Relaxed crystal structures

CdNiTe (F-43m), relaxed in r2SCAN:
{"group": "F-43m", "cell": {"a": 6.225}, "sites": [["Cd", "4a", 0, 0, 0], ["Te", "4b", 0.5, 0.5, 0.5], ["Ni", "4c", 0.25, 0.25, 0.25]]}

CdSi2Te (P2221), relaxed in r2SCAN:
{"group": "P222_1", "cell": {"a": 5.998, "b": 6.337, "c": 5.663}, "sites": [["Cd", "2a", 0.3224, 0, 0], ["Te", "2c", 0, 0.2627, 0.25], ["Si", "2b", 0.7164, 0.5, 0], ["Si", "2d", 0.5, 0.7139, 0.25]]}
